Relaxed point defects in Al2BeO4 (Pnma)

Each is one defect in a periodic cell, named by the atoms that it adds and removes. Nearby atoms may have rearranged, and its site needn't be the most stable one. Unless it was free, the lattice is the bulk crystal's, which may come from another functional.

One interstitial Cl atom (Al32Be16ClO64, charge -1), loosely relaxed in r2SCAN+rVV10:
113
Lattice="0 -5.4645 -8.8334 0 5.4645 -8.8334 9.3863 -5.4645 0" pbc="T T T"
Al 7.216 -4.065 -15.475
Al 4.677 -2.727 -15.455
Al 2.087 -1.369 -15.537
O 0.367 -1.377 -14.836
O 5.54 -4.088 -14.532
O 7.71 -5.54 -14.447
O 7.856 -2.652 -14.397
O 3.178 -2.669 -14.336
O 5.33 -1.366 -14.325
O 3.179 -0.062 -14.335
O 0.846 1.329 -14.176
Be 3.809 -1.365 -13.531
Al 9.2 -5.452 -13.404
Al 2.599 -4.119 -13.184
Al 6.833 -1.366 -13.232
Be 5.61 -4.102 -12.97
Cl 1.394 -1.365 -12.834
O 8.363 -6.83 -12.375
O 6.252 -5.382 -12.171
O 4.182 -4.137 -12.216
O 6.278 -2.829 -12.187
O 8.802 -4.151 -12.132
O 3.948 -1.366 -11.957
O 1.997 -3.229 -11.719
O 1.993 0.498 -11.719
Be 0.952 -4.195 -11.292
Be 0.952 1.466 -11.291
Al 4.717 -5.468 -11.051
Al 7.28 -4.112 -11.04
Al 4.728 -2.748 -11.046
Al 4.729 0.015 -11.045
Al 2.258 -1.367 -10.901
Be 8.514 -6.831 -10.799
Be 8.529 -1.366 -10.77
O 5.567 -4.113 -10.104
O 5.567 1.381 -10.104
O 7.864 -8.105 -9.975
O 7.864 -5.556 -9.974
O 7.866 -2.666 -10.015
O 0.643 -1.366 -9.983
O 7.868 -0.064 -10.017
O 0.632 4.098 -9.961
O 5.332 -6.831 -9.902
O 3.169 -5.546 -9.926
O 5.384 -1.366 -9.926
O 3.169 2.814 -9.927
O 3.28 -2.628 -9.78
O 3.279 -0.104 -9.781
O 0.821 -4.123 -9.733
O 0.82 1.392 -9.733
Be 3.826 -6.83 -9.137
Be 3.94 -1.366 -9.063
Al 2.563 -4.097 -8.865
Al 6.818 -1.366 -8.866
Al 2.563 1.365 -8.865
Al 6.838 -6.831 -8.827
Al 0.003 -2.738 -8.839
Al 9.368 -2.729 -8.835
Al 0.003 0.006 -8.839
Al 9.368 -0.002 -8.836
Be 5.542 -4.099 -8.55
Be 5.542 1.366 -8.551
O 8.43 -1.365 -8.004
O 8.536 -6.831 -7.904
O 6.225 -8.275 -7.77
O 6.225 -5.386 -7.77
O 4.061 -4.115 -7.759
O 6.197 -2.817 -7.789
O 6.198 0.084 -7.788
O 4.062 1.383 -7.759
O 8.748 -9.57 -7.679
O 1.554 -5.362 -7.735
O 8.749 -4.09 -7.678
O 1.528 -2.812 -7.694
O 1.527 0.078 -7.695
O 1.557 2.626 -7.738
O 3.839 -6.831 -7.577
O 3.855 -1.366 -7.521
Be 0.886 -4.109 -6.914
Be 0.887 1.375 -6.915
Al 4.676 -5.47 -6.622
Al 7.215 -4.132 -6.641
Al 4.679 -2.746 -6.614
Al 2.129 -1.367 -6.644
Al 4.679 0.013 -6.614
Be 8.308 -1.366 -6.472
Be 8.519 -6.831 -6.343
O 5.538 -4.109 -5.699
O 7.856 -5.545 -5.564
O 7.704 -2.656 -5.613
O 0.613 -1.366 -5.588
O 3.142 -2.653 -5.48
O 5.284 -1.366 -5.474
O 3.143 -0.079 -5.481
O 0.849 1.401 -5.343
Be 3.791 -1.366 -4.706
Al 9.201 -2.742 -4.58
Al 2.598 -4.078 -4.351
Al 0.015 -2.729 -4.422
Al 6.74 -1.367 -4.392
Al 0.014 -0.001 -4.422
Be 5.609 -4.094 -4.137
O 8.524 -6.83 -3.497
O 6.277 -5.367 -3.354
O 4.181 -4.061 -3.382
O 8.803 -4.042 -3.302
O 6.251 -2.814 -3.338
O 1.486 -2.692 -3.314
O 1.486 -0.038 -3.313
O 3.867 -1.366 -3.151
Al 7.281 -4.082 -2.209
Al 4.717 -2.728 -2.218
Al 2.135 -1.365 -2.234

One interstitial Cl atom (Al32Be16ClO64, charge +1), loosely relaxed in r2SCAN+rVV10:
113
Lattice="0 -5.4645 -8.8334 0 5.4645 -8.8334 9.3863 -5.4645 0" pbc="T T T"
Al 7.205 -4.083 -15.488
Al 4.669 -2.741 -15.467
Al 2.12 -1.395 -15.498
O 7.744 -5.574 -14.462
O 5.52 -4.096 -14.533
O 0.527 -1.406 -14.485
O 7.86 -2.674 -14.405
O 3.13 -2.627 -14.311
O 5.331 -1.384 -14.33
O 3.194 -0.051 -14.339
O 0.858 1.339 -14.174
Be 3.859 -1.376 -13.533
Al 9.141 -5.429 -13.401
Al 2.558 -4.111 -13.264
Al 6.835 -1.376 -13.237
Be 5.575 -4.121 -12.975
O 8.468 -6.854 -12.353
Cl 1.586 -0.651 -12.357
O 6.242 -5.398 -12.192
O 4.085 -4.11 -12.182
O 6.283 -2.86 -12.194
O 8.812 -4.128 -12.128
O 1.536 -2.913 -12.069
O 3.953 -1.436 -11.964
O 1.998 0.802 -11.908
Be 0.817 -4.168 -11.334
Be 0.834 1.673 -11.301
Al 4.801 -2.761 -11.055
Al 4.702 -0.021 -11.077
Al 4.711 -5.48 -11.046
Al 7.277 -4.126 -11.028
Be 8.486 -6.871 -10.771
Be 8.523 -1.369 -10.767
Al 2.207 -1.735 -10.695
O 5.583 -4.133 -10.109
O 5.52 1.342 -10.118
O 7.846 -8.143 -9.968
O 7.87 -5.578 -9.991
O 7.878 -2.669 -9.998
O 7.858 -0.09 -9.974
O 0.633 4.109 -9.965
O 5.324 -6.854 -9.91
O 3.165 -5.578 -9.906
O 0.62 -1.426 -9.922
O 5.372 -1.385 -9.908
O 3.166 -0.203 -9.884
O 3.158 2.777 -9.947
O 0.856 -4.11 -9.769
O 3.286 -2.775 -9.812
O 0.827 1.378 -9.774
Be 3.826 -6.879 -9.139
Be 3.959 -1.385 -9.094
Al 2.551 1.333 -8.879
Al 9.351 -8.231 -8.805
Al 6.821 -6.85 -8.823
Al 9.371 -5.473 -8.84
Al 2.571 -4.186 -8.799
Al 9.384 -2.735 -8.828
Al 6.846 -1.368 -8.828
Al 9.379 -0.014 -8.837
Be 5.573 -4.119 -8.552
Be 5.537 1.355 -8.564
O 8.517 -6.845 -7.902
O 8.515 -1.38 -7.921
O 6.213 -8.293 -7.774
O 6.235 -5.4 -7.775
O 4.08 -4.125 -7.751
O 6.23 -2.826 -7.787
O 6.209 0.082 -7.786
O 4.048 1.359 -7.785
O 8.752 -9.588 -7.682
O 1.533 -5.396 -7.694
O 8.753 -4.111 -7.698
O 1.535 -2.837 -7.697
O 1.529 0.076 -7.727
O 1.533 2.635 -7.713
O 3.838 -6.845 -7.575
O 3.87 -1.367 -7.568
Be 0.867 -4.112 -6.915
Be 0.87 1.358 -6.93
Al 2.136 -1.351 -6.683
Al 4.713 -5.481 -6.635
Al 7.244 -4.135 -6.63
Al 4.728 -2.732 -6.649
Al 4.69 0.005 -6.638
Be 8.502 -6.834 -6.352
Be 8.438 -1.428 -6.386
O 5.559 -4.104 -5.705
O 7.846 -5.564 -5.566
O 7.796 -2.681 -5.575
O 3.168 -2.58 -5.552
O 0.621 -1.359 -5.609
O 5.311 -1.367 -5.491
O 3.154 -0.061 -5.509
O 0.835 1.365 -5.367
Be 3.828 -1.317 -4.723
Al 2.699 -3.952 -4.572
Al 9.298 -2.783 -4.46
Al 0.007 -2.697 -4.459
Al 6.772 -1.41 -4.396
Al 0 -0.017 -4.438
Be 5.63 -4.105 -4.145
O 8.52 -6.831 -3.498
O 6.254 -5.397 -3.351
O 4.177 -4.061 -3.434
O 8.739 -4.122 -3.286
O 6.264 -2.826 -3.335
O 1.447 -2.564 -3.321
O 1.531 0.093 -3.298
O 3.861 -1.359 -3.165
Al 7.239 -4.124 -2.189
Al 4.707 -2.742 -2.236
Al 2.142 -1.299 -2.228

One interstitial Cl atom (Al32Be16ClO64, charge +3), loosely relaxed in r2SCAN+rVV10:
113
Lattice="0 -5.4645 -8.8334 0 5.4645 -8.8334 9.3863 -5.4645 0" pbc="T T T"
Al 2.23 -1.358 -15.595
Al 7.204 -4.014 -15.547
Al 4.698 -2.723 -15.441
O 7.55 -5.808 -14.587
O 5.56 -4.096 -14.536
O 7.898 -2.708 -14.408
O 3.157 -2.622 -14.359
O 0.765 -1.4 -14.356
O 3.183 -0.077 -14.372
Cl 9.298 -5.507 -14.316
O 5.341 -1.354 -14.345
Be 3.836 -1.346 -13.568
Al 2.557 -4.069 -13.292
Al 6.853 -1.373 -13.249
Al 0.041 2.699 -13.174
Be 5.55 -4.09 -12.984
O 8.496 -6.829 -12.249
O 6.213 -5.37 -12.174
O 4.062 -4.08 -12.196
O 6.201 -2.788 -12.205
O 8.634 -4.031 -12.134
O 1.526 -2.769 -12.126
O 3.864 -1.348 -12.008
O 1.713 0.22 -11.972
Be 0.868 -4.062 -11.352
Al 0.034 0.067 -11.41
Al 7.183 -3.953 -11.073
Al 4.693 -2.717 -11.076
Al 2.244 -1.417 -11.054
Al 4.708 0.008 -11.063
Al 4.698 -5.444 -11.049
Be 1.853 1.647 -11.04
Be 7.957 -6.986 -10.827
Be 8.564 -1.353 -10.777
O 7.922 -5.521 -10.112
O 5.556 -4.067 -10.105
O 0.672 -1.256 -10.053
O 5.536 1.369 -10.123
O 7.841 -2.609 -9.984
O 7.873 -0.072 -9.992
O 3.103 2.703 -9.985
O 0.651 4.121 -9.987
O 7.785 -8.16 -9.915
O 5.328 -6.838 -9.896
O 3.164 -5.556 -9.921
O 3.187 -2.635 -9.933
O 5.326 -1.361 -9.938
O 3.195 -0.058 -9.882
O 0.86 -4.07 -9.797
O 0.837 1.344 -9.831
Be 3.821 -6.839 -9.165
Be 3.859 -1.353 -9.122
Al 6.84 -1.287 -8.961
Al 2.591 -4.069 -8.887
Al 0.015 -2.698 -8.906
Al 9.383 -2.716 -8.871
Al 0.014 -5.447 -8.832
Al 0.027 -0.003 -8.769
Al 6.781 -6.857 -8.712
Al 2.589 1.317 -8.728
Be 5.529 1.369 -8.575
Be 5.61 -4.048 -8.55
O 8.536 -6.822 -7.924
O 8.531 -1.366 -7.927
O 6.206 -8.272 -7.754
O 6.269 -5.34 -7.784
O 4.128 -4.054 -7.799
O 1.564 -2.742 -7.785
O 6.223 0.11 -7.821
O 8.774 -9.52 -7.717
O 1.569 -5.343 -7.721
O 8.76 -4.095 -7.713
O 6.338 -2.68 -7.674
O 1.544 0.109 -7.682
O 4.082 1.387 -7.745
O 1.546 2.656 -7.737
O 3.883 -6.826 -7.617
O 3.873 -1.346 -7.574
Be 0.943 -3.983 -7.004
Be 0.855 1.41 -6.907
Be 7.629 -1.732 -6.714
Al 4.711 -5.446 -6.648
Al 7.282 -4.22 -6.567
Al 4.706 -2.708 -6.619
Al 2.164 -1.35 -6.639
Al 4.699 0.008 -6.626
Be 8.577 -6.89 -6.33
O 5.564 -4.099 -5.703
O 7.873 -5.609 -5.561
O 0.657 -1.365 -5.564
O 7.841 -2.74 -5.525
O 3.204 -2.621 -5.515
O 5.321 -1.36 -5.475
O 3.167 -0.06 -5.498
O 1.069 -3.912 -5.429
O 0.835 1.414 -5.361
Be 3.816 -1.336 -4.706
Al 2.64 -4.084 -4.517
Al 9.341 -2.73 -4.378
Al 0.02 -0.002 -4.433
Al 6.764 -1.366 -4.347
Be 5.592 -4.102 -4.145
O 8.56 -6.823 -3.49
O 6.244 -5.373 -3.361
O 4.088 -4.082 -3.377
O 8.751 -4.091 -3.27
O 6.249 -2.799 -3.317
O 1.618 -2.724 -3.287
O 1.543 0.143 -3.311
O 3.865 -1.346 -3.145
Al 2.135 -1.238 -2.276
Al 7.242 -4.163 -2.205
Al 4.705 -2.728 -2.232

One interstitial Cl atom (Al32Be16ClO64, charge +5), loosely relaxed in r2SCAN+rVV10:
113
Lattice="0 -5.4645 -8.8334 0 5.4645 -8.8334 9.3863 -5.4645 0" pbc="T T T"
Al 7.259 -3.949 -15.734
Al 2.134 -1.279 -15.575
Al 4.697 -2.693 -15.55
O 5.51 -4.1 -14.501
O 7.867 -2.7 -14.427
O 0.65 -1.405 -14.419
O 5.341 -1.35 -14.356
O 7.783 -5.369 -14.253
O 3.127 -0.13 -14.338
O 0.831 1.324 -14.151
O 3.414 -2.795 -14.137
Be 3.819 -1.311 -13.513
Be 4.778 -3.388 -13.252
Al 6.826 -1.265 -13.254
Cl 7.066 -4.39 -13.172
Al 0.214 -0.12 -13.216
O 8.555 -6.854 -12.361
O 6.391 -5.453 -12.301
O 6.055 -2.741 -12.267
O 8.44 -4.169 -12.191
O 4.009 -4.128 -12.106
O 1.545 -2.839 -12.106
O 1.561 0.076 -12.062
O 3.844 -1.371 -11.957
Be 0.868 -4.125 -11.308
Be 1.364 1.352 -11.181
Al 4.55 -5.447 -10.974
Al 4.676 -2.717 -10.953
Al 2.167 -1.431 -11.015
Al 4.696 -0.009 -11.022
Be 8.557 -6.882 -10.766
Be 8.533 -1.339 -10.758
Al 7.301 -4.078 -10.578
O 5.564 -4.128 -10.114
O 5.534 1.359 -10.103
O 7.861 -8.117 -9.976
O 0.646 -1.373 -9.985
O 0.64 4.094 -9.973
O 5.326 -6.801 -9.94
O 3.117 -5.561 -9.872
O 7.891 -5.588 -9.948
O 3.171 -2.651 -9.873
O 7.889 -2.606 -9.915
O 5.34 -1.369 -9.868
O 3.163 -0.079 -9.892
O 7.859 -0.094 -9.948
O 3.151 2.794 -9.909
O 0.864 -4.095 -9.774
O 0.869 1.36 -9.76
Be 3.805 -6.846 -9.13
Be 3.83 -1.351 -9.091
Al 6.844 -6.83 -8.85
Al 0.02 -5.458 -8.859
Al 0.035 -2.727 -8.853
Al 2.545 -4.081 -8.827
Al 6.838 -1.339 -8.776
Al 0.067 -0.032 -8.806
Al 2.593 1.343 -8.798
Al 0.071 2.741 -8.83
Be 5.514 1.34 -8.578
Be 5.53 -4.104 -8.513
O 8.553 -6.844 -7.898
O 8.573 -1.359 -7.879
O 6.202 -8.252 -7.817
O 6.235 -5.391 -7.784
O 4.068 -4.11 -7.764
O 6.25 -2.832 -7.762
O 8.793 -9.565 -7.725
O 1.528 -5.352 -7.705
O 8.789 -4.1 -7.7
O 1.545 -2.812 -7.683
O 1.572 0.081 -7.688
O 6.265 0.125 -7.729
O 4.085 1.359 -7.746
O 1.571 2.655 -7.653
O 3.822 -6.832 -7.568
O 3.878 -1.369 -7.548
Be 0.876 -4.079 -6.911
Be 0.904 1.337 -6.9
Al 7.246 -4.17 -6.662
Al 4.706 -5.462 -6.638
Al 4.71 -2.745 -6.63
Al 2.166 -1.373 -6.649
Al 4.696 -0.024 -6.61
Be 8.746 -1.727 -6.451
Be 8.562 -6.801 -6.363
O 5.554 -4.112 -5.681
O 7.859 -5.569 -5.559
O 7.905 -2.704 -5.583
O 0.644 -1.364 -5.569
O 3.177 -2.658 -5.496
O 5.378 -1.389 -5.473
O 3.183 -0.113 -5.472
O 0.864 1.344 -5.347
Be 3.835 -1.382 -4.695
Al 2.618 -4.088 -4.502
Al 0.089 -2.686 -4.453
Al 6.851 -1.722 -4.471
Al 9.373 -5.481 -4.407
Al 2.496 1.252 -4.394
Al 0.05 2.663 -4.361
Be 5.538 -4.155 -4.119
O 8.526 -6.888 -3.492
O 4.049 -4.115 -3.355
O 6.223 -5.393 -3.326
O 8.752 -4.128 -3.266
O 1.514 -2.858 -3.264
O 6.226 -2.882 -3.32
O 1.516 0.045 -3.276
O 3.86 -1.362 -3.142
Al 7.254 -4.127 -2.156
Al 4.685 -2.746 -2.202
Al 2.127 -1.363 -2.209

One interstitial Cl atom (Al32Be16ClO64, atomic moments summing to 0.8 μB), loosely relaxed in r2SCAN+rVV10:
113
Lattice="0 -5.4645 -8.8334 0 5.4645 -8.8334 9.3863 -5.4645 0" pbc="T T T"
Al 7.206 -4.08 -15.484
Al 4.664 -2.743 -15.463
Al 2.115 -1.39 -15.517
O 0.486 -1.424 -14.595
O 7.738 -5.565 -14.457
O 5.518 -4.1 -14.532
O 7.85 -2.665 -14.405
O 3.221 -0.041 -14.376
O 3.132 -2.633 -14.315
O 5.329 -1.386 -14.329
O 0.846 1.365 -14.179
Be 3.838 -1.364 -13.537
Al 9.153 -5.412 -13.394
Al 2.554 -4.122 -13.234
Al 6.83 -1.375 -13.235
Be 5.576 -4.123 -12.972
Cl 1.547 -0.771 -12.571
O 8.452 -6.851 -12.357
O 6.241 -5.399 -12.189
O 4.098 -4.121 -12.186
O 6.273 -2.857 -12.194
O 8.801 -4.123 -12.128
O 1.613 -3.039 -11.989
O 3.944 -1.424 -11.961
O 2.104 0.89 -11.742
Be 0.843 -4.206 -11.315
Be 0.87 1.643 -11.3
Al 4.784 -2.76 -11.053
Al 4.689 -0.005 -11.075
Al 4.711 -5.482 -11.049
Al 7.279 -4.121 -11.032
Be 8.505 -6.857 -10.78
Al 2.225 -1.656 -10.796
Be 8.522 -1.367 -10.766
O 5.579 -4.132 -10.109
O 5.527 1.349 -10.113
O 7.854 -8.134 -9.969
O 7.867 -5.574 -9.99
O 7.866 -2.664 -9.997
O 0.634 -1.406 -9.954
O 7.853 -0.084 -9.974
O 5.328 -6.851 -9.911
O 3.166 -5.574 -9.911
O 5.366 -1.39 -9.91
O 3.162 2.786 -9.944
O 0.625 4.114 -9.946
O 0.845 -4.126 -9.752
O 3.264 -2.744 -9.829
O 3.196 -0.196 -9.846
O 0.804 1.39 -9.749
Be 3.829 -6.875 -9.144
Be 3.94 -1.397 -9.088
Al 2.548 1.33 -8.893
Al 9.369 -8.222 -8.823
Al 6.83 -6.85 -8.829
Al 9.377 -5.466 -8.844
Al 2.565 -4.165 -8.819
Al 9.375 -2.732 -8.823
Al 6.834 -1.369 -8.837
Al 9.37 -0.01 -8.826
Be 5.573 -4.114 -8.552
Be 5.531 1.354 -8.559
O 8.526 -6.842 -7.908
O 8.486 -1.377 -7.933
O 6.213 -8.292 -7.774
O 6.236 -5.401 -7.78
O 4.081 -4.121 -7.766
O 6.226 -2.825 -7.783
O 6.202 0.08 -7.783
O 4.046 1.358 -7.778
O 8.75 -9.578 -7.681
O 1.536 -5.385 -7.7
O 8.75 -4.106 -7.684
O 1.535 -2.83 -7.702
O 1.527 0.074 -7.719
O 1.541 2.631 -7.723
O 3.843 -6.849 -7.583
O 3.863 -1.381 -7.552
Be 0.872 -4.102 -6.911
Be 0.877 1.364 -6.925
Al 2.13 -1.359 -6.669
Al 4.717 -5.483 -6.643
Al 7.246 -4.126 -6.622
Al 4.713 -2.745 -6.634
Al 4.684 -0.003 -6.632
Be 8.503 -6.83 -6.354
Be 8.412 -1.428 -6.397
O 5.569 -4.109 -5.711
O 7.843 -5.56 -5.569
O 7.789 -2.68 -5.565
O 0.609 -1.352 -5.612
O 3.155 -2.614 -5.522
O 5.306 -1.376 -5.483
O 3.151 -0.074 -5.5
O 0.843 1.37 -5.36
Be 3.815 -1.343 -4.716
Al 2.675 -4.012 -4.502
Al 9.382 -5.476 -4.433
Al 9.343 -2.754 -4.448
Al 0 -2.691 -4.447
Al 6.78 -1.412 -4.396
Be 5.653 -4.106 -4.149
O 8.497 -6.821 -3.498
O 4.226 -4.057 -3.451
O 6.262 -5.398 -3.348
O 8.751 -4.113 -3.284
O 6.279 -2.824 -3.328
O 1.393 -2.527 -3.31
O 1.514 0.042 -3.304
O 3.862 -1.366 -3.161
Al 7.25 -4.118 -2.192
Al 4.714 -2.743 -2.242
Al 2.131 -1.316 -2.223

One interstitial Cl atom (Al32Be16ClO64, charge +2, atomic moments summing to 0.9 μB), loosely relaxed in r2SCAN+rVV10:
113
Lattice="0 -5.4645 -8.8334 0 5.4645 -8.8334 9.3863 -5.4645 0" pbc="T T T"
Al 7.192 -4.096 -15.505
Al 4.672 -2.763 -15.485
Al 2.124 -1.414 -15.508
O 7.739 -5.572 -14.472
O 5.517 -4.109 -14.539
O 0.55 -1.38 -14.458
O 7.841 -2.671 -14.421
O 3.205 -0.128 -14.374
O 3.139 -2.656 -14.326
O 5.338 -1.407 -14.337
O 0.883 1.349 -14.172
Be 3.886 -1.437 -13.537
Al 9.134 -5.425 -13.423
Al 2.57 -4.109 -13.276
Al 6.828 -1.39 -13.246
Be 5.576 -4.131 -12.986
O 8.49 -6.84 -12.354
Cl 1.57 -0.463 -12.282
O 6.237 -5.409 -12.195
O 4.081 -4.12 -12.186
O 6.28 -2.866 -12.196
O 8.783 -4.115 -12.149
O 1.539 -2.832 -12.073
O 3.943 -1.444 -11.979
O 2.017 1.044 -11.912
Be 0.813 -4.126 -11.32
Be 0.688 1.734 -11.231
Al 4.721 -5.489 -11.051
Al 4.787 -2.774 -11.06
Al 4.724 -0.044 -11.086
Al 7.256 -4.131 -11.028
Be 8.475 -6.868 -10.774
Be 8.512 -1.359 -10.758
Al 2.21 -1.729 -10.685
O 5.58 -4.139 -10.109
O 5.516 1.331 -10.131
O 7.846 -8.142 -9.97
O 7.87 -5.577 -9.995
O 7.887 -2.672 -10
O 7.857 -0.091 -9.968
O 3.142 2.779 -9.96
O 5.325 -6.87 -9.924
O 3.184 -5.571 -9.885
O 0.625 -1.431 -9.906
O 5.367 -1.394 -9.911
O 3.158 -0.199 -9.908
O 0.636 4.117 -9.937
O 0.856 -4.11 -9.765
O 3.284 -2.786 -9.812
O 0.805 1.366 -9.762
Be 3.848 -6.891 -9.135
Be 3.958 -1.383 -9.094
Al 2.545 1.327 -8.881
Al 9.355 -8.229 -8.802
Al 6.821 -6.864 -8.832
Al 9.362 -5.483 -8.829
Al 2.574 -4.177 -8.783
Al 9.373 -2.738 -8.804
Al 6.842 -1.373 -8.823
Al 9.375 -0.004 -8.824
Be 5.582 -4.124 -8.557
Be 5.535 1.34 -8.58
O 8.51 -6.849 -7.9
O 8.516 -1.379 -7.912
O 6.21 -8.308 -7.786
O 6.245 -5.41 -7.784
O 6.242 -2.835 -7.786
O 6.205 0.071 -7.791
O 4.043 1.343 -7.796
O 8.75 -9.586 -7.678
O 1.538 -5.397 -7.687
O 4.085 -4.134 -7.739
O 8.753 -4.117 -7.688
O 1.538 -2.84 -7.689
O 1.529 0.073 -7.726
O 1.533 2.628 -7.711
O 3.848 -6.866 -7.588
O 3.868 -1.38 -7.57
Be 0.868 -4.11 -6.915
Be 0.877 1.351 -6.919
Al 4.742 -5.514 -6.662
Al 4.745 -2.732 -6.658
Al 2.132 -1.352 -6.686
Al 7.251 -4.133 -6.627
Al 4.685 -0.006 -6.641
Be 8.49 -6.822 -6.364
Be 8.457 -1.431 -6.382
O 5.557 -4.121 -5.709
O 7.846 -5.566 -5.557
O 7.812 -2.683 -5.57
O 0.618 -1.361 -5.598
O 3.158 -2.595 -5.536
O 5.309 -1.378 -5.489
O 3.149 -0.078 -5.51
O 0.848 1.372 -5.358
Al 2.821 -4.081 -4.708
Be 3.826 -1.322 -4.715
Al 9.341 -8.184 -4.522
Al 9.323 -2.761 -4.456
Al 6.78 -1.414 -4.399
Al 0.002 -0.001 -4.439
Be 5.674 -4.121 -4.157
O 8.537 -6.831 -3.494
O 4.205 -4.104 -3.469
O 6.279 -5.414 -3.351
O 8.751 -4.107 -3.281
O 6.268 -2.833 -3.34
O 1.54 0.118 -3.279
O 1.257 -2.451 -3.195
O 3.832 -1.375 -3.16
Al 4.702 -2.761 -2.251
Al 7.248 -4.121 -2.184
Al 2.172 -1.229 -2.144

One interstitial Cl atom (Al32Be16ClO64, charge +4, atomic moments summing to 0.9 μB), loosely relaxed in r2SCAN+rVV10:
113
Lattice="0 -5.4645 -8.8334 0 5.4645 -8.8334 9.3863 -5.4645 0" pbc="T T T"
Al 7.249 -3.982 -15.704
Al 4.672 -2.678 -15.598
Al 2.126 -1.281 -15.545
O 5.397 -4.053 -14.585
O 7.823 -2.726 -14.392
O 0.633 -1.376 -14.395
O 5.325 -1.351 -14.365
O 3.135 -0.103 -14.346
O 7.752 -5.424 -14.236
O 3.351 -2.756 -14.171
O 0.836 1.334 -14.155
Be 3.806 -1.288 -13.527
Be 4.735 -3.351 -13.301
Al 6.83 -1.269 -13.275
Al 0.049 -2.783 -13.196
Al 0.161 -0.064 -13.169
Cl 6.929 -4.392 -13.147
O 8.551 -6.858 -12.335
O 6.035 -2.748 -12.313
O 6.349 -5.528 -12.212
O 4.01 -4.121 -12.136
O 1.545 -2.842 -12.103
O 1.601 0.063 -12.083
O 8.824 -4.122 -11.965
O 3.861 -1.384 -11.972
Be 0.871 -4.127 -11.31
Be 1.022 1.353 -11.273
Al 4.612 -5.448 -11.01
Al 4.682 -2.733 -10.957
Al 2.169 -1.404 -11.031
Al 4.701 -0.016 -11.033
Be 8.564 -6.884 -10.75
Be 8.538 -1.344 -10.744
Al 7.431 -4.094 -10.649
O 5.628 -4.118 -10.147
O 5.545 1.352 -10.112
O 7.871 -8.127 -9.971
O 0.657 -1.378 -9.975
O 0.649 4.09 -9.969
O 5.344 -6.806 -9.939
O 7.901 -5.603 -9.916
O 3.152 -5.543 -9.9
O 3.178 -2.659 -9.885
O 7.886 -2.603 -9.896
O 5.347 -1.379 -9.88
O 3.177 -0.099 -9.9
O 7.865 -0.093 -9.943
O 3.17 2.813 -9.91
O 0.867 -4.102 -9.771
O 0.885 1.359 -9.739
Be 3.82 -6.827 -9.148
Be 3.831 -1.363 -9.102
Al 0.027 -5.462 -8.851
Al 2.579 1.344 -8.861
Al 6.853 -6.832 -8.842
Al 2.555 -4.089 -8.839
Al 0.038 -2.737 -8.844
Al 6.841 -1.351 -8.782
Al 0.074 -0.038 -8.788
Al 0.075 2.741 -8.809
Be 5.519 1.339 -8.587
Be 5.562 -4.102 -8.542
O 8.56 -6.859 -7.882
O 8.57 -1.355 -7.869
O 6.21 -8.262 -7.823
O 6.24 -5.39 -7.782
O 4.084 -4.104 -7.784
O 6.252 -2.829 -7.759
O 4.067 1.364 -7.796
O 8.787 -9.571 -7.71
O 1.535 -5.358 -7.705
O 8.79 -4.104 -7.688
O 1.549 -2.822 -7.686
O 1.571 0.071 -7.677
O 6.253 0.118 -7.734
O 3.816 -6.812 -7.585
O 3.868 -1.378 -7.556
O 1.567 2.663 -7.644
Be 0.882 -4.086 -6.899
Be 0.914 1.343 -6.899
Al 7.251 -4.162 -6.655
Al 4.7 -5.451 -6.647
Al 4.708 -2.746 -6.633
Al 2.151 -1.392 -6.636
Al 4.661 -0.022 -6.639
Be 8.709 -1.655 -6.414
Be 8.567 -6.823 -6.345
O 5.56 -4.111 -5.687
O 7.859 -5.578 -5.559
O 7.899 -2.697 -5.573
O 3.183 -2.665 -5.494
O 0.625 -1.396 -5.548
O 5.368 -1.373 -5.479
O 3.163 -0.115 -5.479
O 0.856 1.342 -5.344
Be 3.837 -1.384 -4.703
Al 6.851 -1.694 -4.461
Al 9.377 -5.491 -4.403
Al 2.599 -4.084 -4.447
Al 0.068 -2.729 -4.382
Al 2.481 1.256 -4.394
Be 5.545 -4.153 -4.123
O 8.514 -6.875 -3.478
O 4.074 -4.118 -3.357
O 6.232 -5.403 -3.338
O 8.757 -4.127 -3.269
O 6.237 -2.886 -3.326
O 1.573 -2.834 -3.273
O 1.52 0.044 -3.275
O 3.879 -1.361 -3.151
Al 7.264 -4.129 -2.161
Al 4.691 -2.747 -2.207
Al 2.146 -1.381 -2.218
